Relaxed point defects in PtAsP (P213)

Each is one defect in a periodic cell, named by the atoms that it adds and removes. Nearby atoms may have rearranged, and its site needn't be the most stable one. Unless it was free, the lattice is the bulk crystal's, which may come from another functional.

One Pt vacancy (As16P16Pt15, charge -2, atomic moments summing to 1.3 μB), relaxed in r2SCAN:
47
Lattice="5.8663 -5.8663 -5.8663 5.8663 5.8663 -5.8663 5.8663 -5.8663 5.8663" pbc="T T T"
As 9.601 -2.146 -8.008
Pt 10.309 1.401 -7.371
Pt 13.14 -1.527 -7.295
P 10.925 -0.81 -6.683
As 7.989 0.789 -6.67
As 8.013 -5.051 -6.554
As 10.914 -3.759 -5.056
As 5.19 -3.729 -5.054
P 7.998 -2.196 -5.117
P 13.865 -2.145 -5.061
As 5.065 2.147 -5.062
Pt 10.209 -1.418 -4.464
Pt 16.085 -7.271 -4.449
Pt 13.256 -4.346 -4.356
Pt 7.38 1.518 -4.358
As 12.533 -6.662 -3.754
P 15.493 -5.043 -3.766
As 6.681 -0.845 -3.764
As 6.693 -6.501 -3.728
P 9.574 -5.118 -3.743
P 9.596 0.783 -3.747
P 6.631 -3.74 -2.187
As 9.598 -8.02 -2.134
P 12.526 -3.742 -2.135
As 9.59 -2.15 -2.14
As 3.722 -2.149 -2.136
P 6.676 2.135 -2.14
Pt 10.314 -4.468 -1.52
Pt 4.454 1.395 -1.525
Pt 10.322 1.402 -1.515
Pt 13.14 -7.383 -1.437
Pt 7.268 -1.536 -1.418
Pt 13.144 -1.512 -1.413
P 10.923 -6.676 -0.812
As 7.97 -5.058 -0.828
P 5.058 -0.816 -0.815
P 10.928 -0.803 -0.805
As 8.007 0.798 -0.806
As 5.068 -3.748 0.796
P 2.097 -2.096 0.834
P 7.994 -2.147 0.797
Pt 10.209 -7.291 1.41
Pt 4.352 -1.429 1.407
Pt 7.387 -4.351 1.518
As 6.672 -6.663 2.133
P 9.598 -5.066 2.132
P 6.69 -3.759 3.757

One Pt vacancy (As16P16Pt15, charge -4), relaxed in r2SCAN:
47
Lattice="5.8663 -5.8663 -5.8663 5.8663 5.8663 -5.8663 5.8663 -5.8663 5.8663" pbc="T T T"
As 9.598 -2.146 -8.007
Pt 10.301 1.4 -7.361
Pt 13.139 -1.532 -7.295
P 10.922 -0.814 -6.684
As 7.981 0.783 -6.67
As 8.03 -5.075 -6.518
P 7.997 -2.252 -5.127
P 13.867 -2.143 -5.056
As 5.066 2.153 -5.056
As 10.896 -3.784 -5.034
As 5.228 -3.699 -5.049
Pt 10.209 -1.413 -4.47
Pt 16.093 -7.275 -4.444
Pt 13.256 -4.349 -4.361
Pt 7.382 1.521 -4.357
As 12.533 -6.663 -3.757
P 15.506 -5.023 -3.781
As 6.695 -0.852 -3.779
P 9.6 0.781 -3.753
As 6.692 -6.461 -3.706
P 9.518 -5.129 -3.736
P 6.606 -3.734 -2.22
As 9.597 -8.018 -2.136
P 12.528 -3.753 -2.138
As 9.588 -2.153 -2.138
As 3.722 -2.148 -2.136
P 6.679 2.138 -2.14
Pt 10.325 -4.473 -1.514
Pt 4.452 1.393 -1.534
Pt 10.316 1.408 -1.515
Pt 13.14 -7.375 -1.435
Pt 7.265 -1.534 -1.41
Pt 13.143 -1.515 -1.428
P 10.925 -6.674 -0.813
As 7.959 -5.041 -0.846
P 5.058 -0.812 -0.815
P 10.934 -0.796 -0.808
As 8.007 0.804 -0.809
As 5.072 -3.751 0.793
P 2.095 -2.079 0.843
P 7.995 -2.146 0.796
Pt 10.202 -7.285 1.411
Pt 4.368 -1.43 1.404
Pt 7.389 -4.352 1.512
As 6.672 -6.662 2.132
P 9.594 -5.061 2.133
P 6.707 -3.782 3.773

One Pt vacancy (As16P16Pt15, charge +1, atomic moments summing to 0.6 μB), loosely relaxed in r2SCAN:
47
Lattice="5.8663 -5.8663 -5.8663 5.8663 5.8663 -5.8663 5.8663 -5.8663 5.8663" pbc="T T T"
As 9.607 -2.139 -8.024
Pt 10.293 1.392 -7.377
Pt 13.138 -1.532 -7.279
Pt 7.27 4.356 -7.24
P 10.925 -0.818 -6.673
As 7.985 0.805 -6.675
As 8.045 -4.992 -6.583
P 8.014 -2.072 -5.176
As 10.929 -3.75 -5.082
P 13.867 -2.147 -5.051
As 5.153 -3.743 -5.044
Pt 16.081 -7.262 -4.463
Pt 10.202 -1.429 -4.458
Pt 13.255 -4.344 -4.36
Pt 7.381 1.517 -4.358
As 12.533 -6.659 -3.768
P 9.627 -5.153 -3.776
As 6.665 -0.846 -3.752
As 6.677 -6.581 -3.703
P 15.471 -5.059 -3.746
P 3.739 0.802 -3.735
P 9.597 0.782 -3.734
P 12.511 -3.736 -2.153
P 12.542 -9.593 -2.131
As 9.595 -8.025 -2.132
P 6.601 -3.746 -2.065
As 9.593 -2.151 -2.147
As 3.715 -2.141 -2.135
P 6.678 2.126 -2.14
Pt 13.139 -7.378 -1.463
Pt 10.299 -4.473 -1.539
Pt 4.463 1.406 -1.527
Pt 7.276 -1.537 -1.433
P 10.92 -6.678 -0.818
As 7.982 -5.091 -0.798
P 5.063 -0.817 -0.82
P 10.924 -0.808 -0.801
As 8.018 0.794 -0.801
As 5.064 -3.755 0.802
As 10.936 -3.729 0.79
P 2.109 -2.108 0.829
P 8.001 -2.145 0.791
Pt 10.215 -7.289 1.41
Pt 4.352 -1.441 1.403
Pt 7.389 -4.351 1.526
As 6.669 -6.666 2.148
Pt 4.471 -4.466 4.356

One Pt vacancy (As16P16Pt15, charge +5, atomic moments summing to 0.6 μB), relaxed in r2SCAN:
47
Lattice="5.8663 -5.8663 -5.8663 5.8663 5.8663 -5.8663 5.8663 -5.8663 5.8663" pbc="T T T"
As 12.492 -0.879 -9.567
As 9.595 -2.149 -8.034
Pt 10.295 1.394 -7.401
Pt 13.129 -1.538 -7.278
Pt 7.265 4.352 -7.247
P 10.924 -0.823 -6.677
As 7.992 0.806 -6.669
As 8.031 -5.009 -6.618
P 8.044 -1.989 -5.189
As 10.937 -3.691 -5.133
P 7.978 3.721 -5.076
Pt 10.209 -1.416 -4.463
Pt 13.266 -4.326 -4.368
Pt 7.383 1.511 -4.36
As 12.553 -6.655 -3.748
P 10.014 -5.186 -3.707
P 15.463 -5.107 -3.743
As 6.654 -0.835 -3.741
P 9.573 0.771 -3.737
P 12.552 -3.713 -2.154
As 9.59 -2.143 -2.154
P 6.664 2.122 -2.161
P 12.536 -9.604 -2.118
As 9.577 -8.028 -2.139
As 3.699 -2.127 -2.149
P 6.565 -3.692 -1.767
Pt 13.141 -7.386 -1.463
Pt 10.353 -4.466 -1.544
Pt 4.453 1.406 -1.539
Pt 10.323 1.391 -1.529
Pt 7.268 -1.543 -1.424
P 10.933 -6.684 -0.821
As 8.04 -5.121 -0.819
P 5.047 -0.805 -0.83
P 10.926 -0.817 -0.808
As 7.997 0.79 -0.818
As 10.742 -9.565 0.755
P 7.986 -7.977 0.802
As 5.065 -3.748 0.827
As 10.943 -3.736 0.782
P 8.005 -2.141 0.775
Pt 10.207 -7.272 1.41
Pt 4.322 -1.442 1.392
Pt 10.2 -1.411 1.39
Pt 7.394 -4.345 1.526
P 9.592 -5.052 2.124
As 6.664 -6.647 2.171

One Pt vacancy (As16P16Pt15, charge +3, atomic moments summing to 0.6 μB), loosely relaxed in r2SCAN:
47
Lattice="5.8663 -5.8663 -5.8663 5.8663 5.8663 -5.8663 5.8663 -5.8663 5.8663" pbc="T T T"
P 9.604 0.795 -9.597
As 12.509 -0.796 -9.525
As 9.594 -2.144 -8.029
Pt 10.289 1.39 -7.379
Pt 13.135 -1.54 -7.261
Pt 7.267 4.356 -7.237
P 10.919 -0.82 -6.671
As 7.982 0.807 -6.661
As 8.041 -4.994 -6.596
P 8.026 -2.026 -5.196
As 10.95 -3.709 -5.112
P 7.969 3.75 -5.045
Pt 10.208 -1.423 -4.456
Pt 13.266 -4.338 -4.363
Pt 7.378 1.519 -4.35
As 12.549 -6.665 -3.77
As 6.657 -0.831 -3.757
P 9.877 -5.165 -3.724
P 9.589 0.789 -3.728
As 9.593 -2.145 -2.151
As 9.584 -8.033 -2.127
P 6.571 -3.779 -2.061
P 12.53 -3.727 -2.147
As 3.702 -2.138 -2.136
P 6.67 2.118 -2.141
Pt 13.133 -7.383 -1.467
Pt 10.317 -4.473 -1.547
Pt 7.269 -1.559 -1.468
Pt 4.456 1.406 -1.529
P 10.918 -6.681 -0.816
As 7.986 -5.104 -0.8
P 5.057 -0.821 -0.831
P 10.928 -0.809 -0.799
As 8.021 0.788 -0.802
As 10.911 -9.562 0.819
P 7.997 -7.995 0.822
As 5.063 -3.755 0.807
As 10.935 -3.73 0.787
P 7.994 -2.154 0.761
Pt 10.203 -7.268 1.42
Pt 4.334 -1.439 1.402
Pt 10.206 -1.397 1.396
Pt 7.387 -4.347 1.518
P 9.589 -5.048 2.13
As 6.664 -6.658 2.165
P 6.68 -3.73 3.723
Pt 4.474 -4.471 4.355

One Pt vacancy (As16P16Pt15, charge -1, atomic moments summing to 0.7 μB), relaxed in r2SCAN:
47
Lattice="5.8663 -5.8663 -5.8663 5.8663 5.8663 -5.8663 5.8663 -5.8663 5.8663" pbc="T T T"
P 12.535 -3.724 -8.007
As 9.604 -2.141 -8.015
Pt 10.309 1.398 -7.377
Pt 13.144 -1.515 -7.292
Pt 7.278 4.352 -7.276
P 10.922 -0.812 -6.678
As 7.993 0.787 -6.667
As 8.002 -5.039 -6.575
As 10.913 -3.762 -5.054
As 5.169 -3.727 -5.071
P 7.984 -2.193 -5.111
P 13.861 -2.146 -5.063
As 5.068 2.153 -5.06
Pt 16.088 -7.254 -4.457
Pt 10.2 -1.433 -4.46
Pt 13.251 -4.345 -4.356
Pt 7.379 1.524 -4.356
P 15.485 -5.037 -3.768
As 6.672 -0.849 -3.76
P 9.593 0.78 -3.75
As 12.538 -6.662 -3.75
As 6.709 -6.492 -3.738
P 9.593 -5.132 -3.722
P 3.735 0.806 -3.73
P 6.642 -3.763 -2.153
As 9.598 -8.021 -2.134
P 12.527 -3.743 -2.135
As 9.594 -2.156 -2.14
As 3.724 -2.147 -2.138
Pt 10.321 -4.47 -1.516
Pt 4.452 1.402 -1.518
Pt 10.317 1.4 -1.522
Pt 13.14 -7.397 -1.434
Pt 7.271 -1.538 -1.427
P 10.923 -6.68 -0.811
As 7.986 -5.07 -0.808
P 5.058 -0.816 -0.816
P 10.927 -0.801 -0.811
As 8.002 0.798 -0.809
As 5.07 -3.755 0.794
P 2.108 -2.085 0.825
P 7.999 -2.143 0.798
Pt 10.206 -7.287 1.409
Pt 4.357 -1.436 1.407
Pt 7.39 -4.35 1.519
As 6.667 -6.665 2.131
P 6.676 -3.752 3.743

One Pt vacancy (As16P16Pt15, charge -3, atomic moments summing to 0.7 μB), relaxed in r2SCAN:
47
Lattice="5.8663 -5.8663 -5.8663 5.8663 5.8663 -5.8663 5.8663 -5.8663 5.8663" pbc="T T T"
P 12.541 -3.723 -8.007
As 9.604 -2.144 -8.014
Pt 10.303 1.398 -7.361
Pt 13.142 -1.519 -7.295
P 10.919 -0.815 -6.678
As 7.986 0.78 -6.668
As 8.018 -5.059 -6.549
As 5.212 -3.698 -5.069
P 7.978 -2.23 -5.116
P 13.861 -2.146 -5.062
As 5.069 2.159 -5.056
As 10.892 -3.79 -5.034
Pt 16.096 -7.258 -4.452
Pt 10.2 -1.433 -4.462
Pt 13.253 -4.347 -4.359
Pt 7.383 1.524 -4.356
As 12.536 -6.663 -3.753
P 15.505 -5.018 -3.781
As 6.677 -0.849 -3.765
P 9.597 0.776 -3.753
As 6.715 -6.46 -3.724
P 9.528 -5.135 -3.713
P 6.622 -3.751 -2.187
As 9.596 -8.018 -2.138
P 12.53 -3.753 -2.136
As 9.591 -2.159 -2.134
As 3.725 -2.149 -2.136
Pt 10.331 -4.475 -1.51
Pt 4.452 1.397 -1.532
Pt 10.313 1.407 -1.52
Pt 13.14 -7.392 -1.436
Pt 7.269 -1.533 -1.412
Pt 13.145 -1.517 -1.428
P 10.925 -6.68 -0.812
As 7.972 -5.05 -0.829
P 5.057 -0.812 -0.817
P 10.934 -0.794 -0.811
As 8.004 0.805 -0.809
As 5.071 -3.756 0.794
P 2.106 -2.077 0.832
P 7.999 -2.144 0.8
Pt 10.197 -7.285 1.41
Pt 4.368 -1.433 1.404
Pt 7.389 -4.351 1.513
As 6.666 -6.666 2.125
P 9.597 -5.058 2.133
P 6.696 -3.774 3.757

One As vacancy (As15P16Pt16, charge +2, atomic moments summing to 0.6 μB), relaxed in r2SCAN:
47
Lattice="5.8663 -5.8663 -5.8663 5.8663 5.8663 -5.8663 5.8663 -5.8663 5.8663" pbc="T T T"
P 9.603 0.796 -9.603
As 9.575 -2.142 -8.002
Pt 13.143 -1.529 -7.286
As 7.991 -5.066 -6.652
As 13.848 -5.064 -6.654
P 10.954 -0.811 -6.725
As 7.994 0.814 -6.659
As 5.088 -3.75 -5.079
As 10.95 -3.707 -5.069
As 5.084 2.106 -5.085
P 8.012 -2.116 -5.015
Pt 10.24 -1.367 -4.534
Pt 7.405 -4.333 -4.339
Pt 13.266 -4.332 -4.346
Pt 7.386 1.533 -4.35
P 9.591 0.806 -3.757
As 12.547 -6.651 -3.738
As 6.671 -6.644 -3.741
P 9.62 -5.037 -3.721
As 6.647 -0.779 -3.713
P 3.732 0.801 -3.726
As 9.575 -8.012 -2.168
P 6.714 -3.727 -2.116
P 12.513 -3.74 -2.147
As 3.725 -2.155 -2.149
P 6.667 2.131 -2.14
Pt 10.366 -4.566 -1.495
Pt 4.467 -4.467 -1.505
Pt 4.459 1.409 -1.522
Pt 10.3 1.38 -1.537
Pt 13.125 -7.377 -1.404
Pt 7.193 -1.494 -1.376
Pt 13.103 -1.52 -1.427
P 10.929 -6.733 -0.768
As 8.034 -5.09 -0.795
P 5.011 -0.786 -0.814
P 10.897 -0.825 -0.841
P 8.002 -8.002 0.801
As 5.086 -3.721 0.799
P 2.128 -2.125 0.79
P 7.999 -2.139 0.797
Pt 10.206 -7.279 1.416
Pt 4.358 -1.402 1.401
Pt 10.208 -1.413 1.374
Pt 7.407 -4.338 1.522
As 6.668 -6.64 2.108
P 6.651 -3.738 3.737

One P vacancy (As16P15Pt16, charge -3, atomic moments summing to 1.4 μB), loosely relaxed in r2SCAN:
47
Lattice="5.8663 -5.8663 -5.8663 5.8663 5.8663 -5.8663 5.8663 -5.8663 5.8663" pbc="T T T"
As 12.49 -0.791 -9.65
As 9.569 -2.175 -7.961
Pt 13.131 -1.507 -7.308
Pt 7.324 4.305 -7.313
P 10.915 -0.815 -6.691
As 7.996 0.783 -6.684
As 10.927 -3.723 -5.059
P 7.97 3.739 -5.083
P 8.007 -2.141 -5.048
Pt 10.189 -7.252 -4.458
Pt 10.21 -1.402 -4.451
Pt 16.029 -7.287 -4.404
Pt 7.386 -4.347 -4.367
Pt 13.256 -4.345 -4.361
Pt 7.384 1.524 -4.361
P 15.472 -5.085 -3.765
As 12.517 -6.668 -3.739
P 9.598 -5.035 -3.718
As 6.68 -0.803 -3.738
As 12.522 -0.793 -3.71
P 9.601 0.789 -3.729
As 9.564 -7.976 -2.167
As 3.778 -2.163 -2.172
P 6.683 -3.722 -2.149
P 12.532 -3.723 -2.139
P 6.669 2.118 -2.124
As 9.814 -1.96 -1.935
Pt 4.469 -4.469 -1.541
Pt 10.33 -4.449 -1.516
Pt 4.44 1.394 -1.502
Pt 13.122 -7.41 -1.401
Pt 7.278 -1.526 -1.421
P 10.916 -6.665 -0.82
As 8.009 -5.057 -0.822
P 5.047 -0.816 -0.83
As 2.097 0.755 -0.816
As 8.048 0.771 -0.815
As 10.933 -9.646 0.734
P 7.99 -7.987 0.792
As 5.057 -3.733 0.791
As 10.936 -3.675 0.779
P 8 -2.129 0.798
Pt 10.229 -7.294 1.388
Pt 7.387 -4.341 1.501
P 9.615 -5.058 2.108
P 6.639 -3.763 3.732
Pt 4.43 -4.407 4.294

One interstitial Pt atom (As16P16Pt17, charge +2), relaxed in r2SCAN:
49
Lattice="5.8663 -5.8663 -5.8663 5.8663 5.8663 -5.8663 5.8663 -5.8663 5.8663" pbc="T T T"
P 9.631 0.789 -9.62
As 9.696 -2.184 -8.06
P 12.656 -3.707 -7.971
Pt 13.154 -1.513 -7.3
P 10.963 -0.807 -6.693
As 8.069 0.803 -6.748
As 13.94 -5.091 -6.612
P 8.108 -2.228 -5.237
Pt 6.591 -0.536 -5.224
As 10.972 -3.757 -5.103
P 13.814 -2.154 -5.085
As 5.11 2.169 -5.093
Pt 10.206 -1.427 -4.499
Pt 10.207 -7.281 -4.441
Pt 13.275 -4.352 -4.361
Pt 7.41 -4.305 -4.377
Pt 7.506 1.725 -4.308
As 12.551 -6.674 -3.787
P 9.61 -5.067 -3.764
As 12.514 -0.817 -3.753
P 9.637 0.813 -3.754
As 6.667 -6.607 -3.741
As 6.161 -0.313 -2.992
As 9.561 -8.087 -2.196
P 12.543 -3.743 -2.164
As 9.598 -2.144 -2.158
P 6.703 -3.723 -2.148
As 3.712 -2.192 -2.126
Pt 13.244 -7.497 -1.616
Pt 10.335 -4.468 -1.566
Pt 4.549 1.318 -1.595
Pt 4.503 -4.473 -1.54
Pt 13.152 -1.54 -1.428
Pt 7.312 -1.564 -1.309
P 10.844 -6.708 -0.935
As 8.025 -5.078 -0.836
P 10.953 -0.82 -0.83
As 2.16 0.777 -0.848
P 5.034 -0.9 -0.715
As 10.936 -9.592 0.779
As 5.098 -3.741 0.776
P 8.056 -2.174 0.823
P 2.158 -2.052 0.783
Pt 10.061 -7.333 1.416
Pt 10.246 -1.41 1.387
Pt 7.394 -4.361 1.487
P 9.556 -5.076 2.043
P 6.683 -3.784 3.666
Pt 4.49 -4.486 4.336

One interstitial Pt atom (As16P16Pt17, charge +4), relaxed in r2SCAN:
49
Lattice="5.8663 -5.8663 -5.8663 5.8663 5.8663 -5.8663 5.8663 -5.8663 5.8663" pbc="T T T"
P 9.622 0.789 -9.617
As 9.714 -2.24 -8.08
P 12.656 -3.703 -7.955
Pt 13.142 -1.516 -7.292
P 10.925 -0.823 -6.69
As 13.951 -5.093 -6.608
As 8.073 1.017 -6.616
Pt 6.623 -0.534 -5.328
P 8.141 -2.258 -5.239
As 10.975 -3.768 -5.096
P 13.822 -2.159 -5.081
Pt 10.206 -1.434 -4.495
Pt 10.212 -7.284 -4.442
Pt 7.405 -4.31 -4.374
Pt 13.279 -4.362 -4.339
Pt 7.481 1.73 -4.315
As 12.542 -6.716 -3.75
P 9.609 -5.071 -3.759
As 12.515 -0.816 -3.752
As 6.65 -6.606 -3.719
P 9.645 0.812 -3.746
As 6.194 -0.325 -3.044
As 9.566 -8.088 -2.206
P 6.688 -3.727 -2.158
P 12.515 -3.717 -2.183
As 9.599 -2.131 -2.156
As 3.717 -2.18 -2.139
Pt 13.277 -7.623 -1.595
Pt 10.317 -4.456 -1.558
Pt 4.572 1.294 -1.603
Pt 4.486 -4.474 -1.547
Pt 13.15 -1.531 -1.431
Pt 7.31 -1.559 -1.326
P 10.73 -6.672 -0.883
As 8.001 -5.075 -0.838
P 10.959 -0.814 -0.823
As 2.197 0.764 -0.83
P 5.049 -0.905 -0.718
As 10.943 -9.597 0.781
As 5.099 -3.743 0.772
As 10.958 -3.674 0.768
P 8.046 -2.171 0.806
P 2.152 -2.015 0.796
Pt 10.096 -7.313 1.377
Pt 10.235 -1.405 1.386
Pt 7.398 -4.363 1.469
P 9.56 -5.062 2.034
P 6.712 -3.85 3.63
Pt 4.507 -4.48 4.338

One interstitial Pt atom (As16P16Pt17, charge -2), loosely relaxed in r2SCAN:
49
Lattice="5.8663 -5.8663 -5.8663 5.8663 5.8663 -5.8663 5.8663 -5.8663 5.8663" pbc="T T T"
As 9.722 -2.169 -8.062
P 12.568 -3.713 -7.997
Pt 13.157 -1.524 -7.305
Pt 7.299 4.329 -7.294
As 13.914 -5.07 -6.652
P 10.974 -0.797 -6.698
As 8.033 0.74 -6.732
Pt 6.616 -0.775 -5.265
P 8.201 -2.299 -5.206
As 5.078 -3.707 -5.071
As 10.959 -3.743 -5.084
P 13.792 -2.155 -5.08
Pt 10.271 -1.429 -4.493
Pt 10.21 -7.279 -4.45
Pt 7.419 -4.373 -4.381
Pt 13.261 -4.356 -4.371
Pt 7.451 1.69 -4.357
As 12.557 -6.681 -3.784
As 6.676 -6.643 -3.753
P 9.607 -5.072 -3.768
P 15.489 -5.079 -3.759
P 9.597 0.781 -3.739
As 6.291 -0.309 -3.095
As 9.596 -8.037 -2.161
P 6.693 -3.7 -2.171
As 9.608 -2.107 -2.175
P 12.536 -3.754 -2.146
As 3.751 -2.155 -2.115
Pt 13.33 -7.516 -1.674
Pt 10.279 -4.414 -1.574
Pt 4.489 -4.461 -1.533
Pt 4.465 1.424 -1.501
Pt 7.348 -1.567 -1.356
P 10.787 -6.58 -0.839
As 7.989 -5.058 -0.838
P 10.95 -0.805 -0.833
As 2.149 0.772 -0.837
P 5.08 -0.814 -0.73
As 5.072 -3.742 0.795
As 10.941 -3.737 0.772
P 8.034 -2.172 0.816
P 2.164 -2.085 0.775
Pt 10.027 -7.325 1.405
Pt 10.255 -1.425 1.387
Pt 7.386 -4.359 1.49
As 6.667 -6.665 2.126
P 9.555 -5.086 2.118
P 6.697 -3.78 3.677
Pt 4.493 -4.458 4.343

One interstitial Pt atom (As16P16Pt17, charge -4), loosely relaxed in r2SCAN:
49
Lattice="5.8663 -5.8663 -5.8663 5.8663 5.8663 -5.8663 5.8663 -5.8663 5.8663" pbc="T T T"
As 12.508 -0.778 -9.602
P 9.654 0.788 -9.6
As 9.593 -2.146 -8.029
Pt 7.293 -1.53 -7.29
Pt 13.147 -1.528 -7.293
P 10.927 -0.808 -6.677
As 8.008 0.79 -6.685
As 11.337 -3.327 -5.304
Pt 9.774 -5.001 -5.235
P 8.021 -2.166 -5.054
As 5.099 2.172 -5.08
P 8 3.713 -5.08
Pt 10.207 -1.341 -4.409
Pt 7.405 1.542 -4.364
Pt 7.272 -4.284 -4.299
Pt 13.346 -4.35 -4.316
As 6.673 -0.781 -3.76
As 12.509 -6.653 -3.729
P 9.571 0.809 -3.716
P 9.24 -5.471 -3.197
P 12.521 -3.756 -2.167
As 9.594 -2.179 -2.154
P 6.665 2.152 -2.161
As 9.582 -8.014 -2.149
P 6.676 -3.722 -2.087
As 3.737 -2.137 -2.148
Pt 4.443 1.383 -1.862
Pt 4.473 -4.471 -1.507
Pt 10.36 -4.447 -1.454
Pt 13.121 -1.553 -1.46
Pt 10.306 1.416 -1.531
Pt 7.28 -1.506 -1.42
As 2.09 0.732 -0.899
P 10.95 -6.681 -0.813
As 8.004 -5.093 -0.774
P 10.909 -0.82 -0.834
P 5.059 -0.728 -0.834
As 8.001 0.803 -0.814
As 10.922 -9.603 0.779
P 8.046 -8.021 0.786
As 5.084 -3.81 0.783
P 7.999 -2.123 0.817
Pt 10.228 -7.287 1.376
Pt 4.395 -1.628 1.389
Pt 10.221 -1.408 1.408
Pt 7.372 -4.357 1.485
P 9.595 -5.083 1.963
As 6.682 -6.66 2.107
P 6.642 -3.714 3.696

One interstitial Pt atom (As16P16Pt17, charge +1, atomic moments summing to 0.7 μB), relaxed in r2SCAN:
49
Lattice="5.8663 -5.8663 -5.8663 5.8663 5.8663 -5.8663 5.8663 -5.8663 5.8663" pbc="T T T"
P 9.63 0.793 -9.62
As 9.69 -2.17 -8.056
P 12.6 -3.715 -7.966
Pt 13.154 -1.52 -7.297
As 8.062 0.788 -6.759
P 10.964 -0.802 -6.69
As 13.924 -5.083 -6.621
P 8.134 -2.259 -5.237
Pt 6.639 -0.596 -5.248
As 10.968 -3.744 -5.085
P 13.822 -2.151 -5.084
As 5.1 2.161 -5.087
Pt 10.224 -1.423 -4.489
Pt 13.272 -4.351 -4.358
Pt 7.408 -4.329 -4.374
Pt 7.486 1.712 -4.309
As 12.549 -6.677 -3.803
P 9.611 -5.069 -3.761
As 12.527 -0.814 -3.751
P 9.632 0.818 -3.758
As 6.667 -6.621 -3.74
As 6.235 -0.334 -3.048
As 9.56 -8.077 -2.194
P 6.705 -3.725 -2.15
P 12.537 -3.742 -2.158
As 9.601 -2.142 -2.16
As 3.721 -2.175 -2.123
Pt 13.249 -7.505 -1.654
Pt 10.323 -4.463 -1.562
Pt 4.502 -4.465 -1.538
Pt 4.493 1.376 -1.536
Pt 13.151 -1.54 -1.428
Pt 7.318 -1.565 -1.323
P 10.847 -6.697 -0.93
As 8.021 -5.08 -0.831
P 10.945 -0.817 -0.831
As 2.145 0.775 -0.836
P 5.036 -0.855 -0.731
As 10.938 -9.59 0.781
As 5.099 -3.734 0.777
P 8.052 -2.176 0.816
P 2.155 -2.067 0.779
Pt 10.075 -7.324 1.419
Pt 4.34 -1.415 1.413
Pt 10.246 -1.411 1.389
Pt 7.398 -4.364 1.486
P 9.569 -5.071 2.091
P 6.68 -3.793 3.667
Pt 4.481 -4.479 4.333

One interstitial Pt atom (As16P16Pt17, charge -1, atomic moments summing to 0.7 μB), relaxed in r2SCAN:
49
Lattice="5.8663 -5.8663 -5.8663 5.8663 5.8663 -5.8663 5.8663 -5.8663 5.8663" pbc="T T T"
P 9.626 0.79 -9.623
As 9.716 -2.169 -8.061
P 12.57 -3.714 -7.983
Pt 13.155 -1.525 -7.3
P 10.97 -0.797 -6.693
As 8.036 0.748 -6.743
As 13.915 -5.072 -6.64
Pt 6.615 -0.743 -5.266
P 8.184 -2.291 -5.219
As 5.076 -3.71 -5.076
As 10.963 -3.739 -5.082
P 13.801 -2.154 -5.08
Pt 10.211 -7.278 -4.452
Pt 10.256 -1.421 -4.487
Pt 7.418 -4.363 -4.378
Pt 13.265 -4.354 -4.364
Pt 7.459 1.69 -4.34
As 12.558 -6.679 -3.793
P 9.611 -5.069 -3.764
P 9.614 0.802 -3.753
As 6.675 -6.64 -3.748
As 6.31 -0.324 -3.097
As 9.585 -8.048 -2.172
P 6.696 -3.714 -2.164
As 9.606 -2.117 -2.168
P 12.532 -3.751 -2.147
As 3.736 -2.163 -2.117
Pt 13.317 -7.513 -1.675
Pt 10.289 -4.428 -1.567
Pt 4.489 -4.462 -1.535
Pt 4.471 1.409 -1.508
Pt 13.158 -1.538 -1.428
Pt 7.333 -1.567 -1.344
P 10.79 -6.612 -0.865
As 7.998 -5.066 -0.835
P 10.946 -0.806 -0.832
As 2.145 0.771 -0.836
P 5.058 -0.826 -0.736
As 5.085 -3.733 0.784
As 10.949 -3.723 0.774
P 8.041 -2.171 0.815
P 2.161 -2.084 0.774
Pt 10.039 -7.318 1.42
Pt 10.254 -1.42 1.389
Pt 7.392 -4.359 1.488
As 6.668 -6.668 2.121
P 9.564 -5.076 2.117
P 6.693 -3.783 3.675
Pt 4.485 -4.462 4.338

One interstitial Pt atom (As16P16Pt17, charge -3, atomic moments summing to 0.7 μB), loosely relaxed in r2SCAN:
49
Lattice="5.8663 -5.8663 -5.8663 5.8663 5.8663 -5.8663 5.8663 -5.8663 5.8663" pbc="T T T"
As 12.504 -0.777 -9.605
P 9.634 0.792 -9.61
As 9.596 -2.117 -8.039
Pt 7.296 -1.528 -7.286
Pt 13.154 -1.529 -7.293
P 10.931 -0.794 -6.693
As 8.014 0.788 -6.688
As 11.281 -3.366 -5.312
Pt 9.762 -5.069 -5.233
P 8.004 -2.15 -5.051
As 5.098 2.171 -5.07
P 7.992 3.711 -5.08
Pt 13.329 -4.336 -4.355
Pt 10.209 -1.351 -4.436
Pt 7.406 1.536 -4.369
Pt 7.266 -4.284 -4.324
As 12.504 -6.659 -3.727
As 6.669 -0.779 -3.747
P 9.583 0.797 -3.728
P 9.227 -5.483 -3.187
P 12.534 -3.762 -2.163
As 9.596 -2.181 -2.163
P 6.712 2.151 -2.17
As 9.593 -8.019 -2.139
P 6.677 -3.722 -2.099
As 3.732 -2.129 -2.147
Pt 4.504 1.446 -1.816
Pt 4.471 -4.464 -1.52
Pt 10.368 -4.444 -1.457
Pt 13.118 -1.555 -1.46
Pt 10.312 1.41 -1.535
Pt 7.283 -1.512 -1.418
As 2.062 0.74 -0.875
P 10.955 -6.675 -0.807
As 8.014 -5.089 -0.767
P 10.908 -0.823 -0.84
P 5.061 -0.745 -0.82
As 8.017 0.793 -0.817
As 10.903 -9.595 0.772
P 8.037 -8 0.786
As 5.098 -3.818 0.775
P 7.997 -2.122 0.814
Pt 10.226 -7.277 1.387
Pt 4.384 -1.656 1.403
Pt 10.216 -1.404 1.398
Pt 7.382 -4.355 1.493
P 9.604 -5.071 2.015
As 6.677 -6.654 2.112
P 6.645 -3.708 3.694
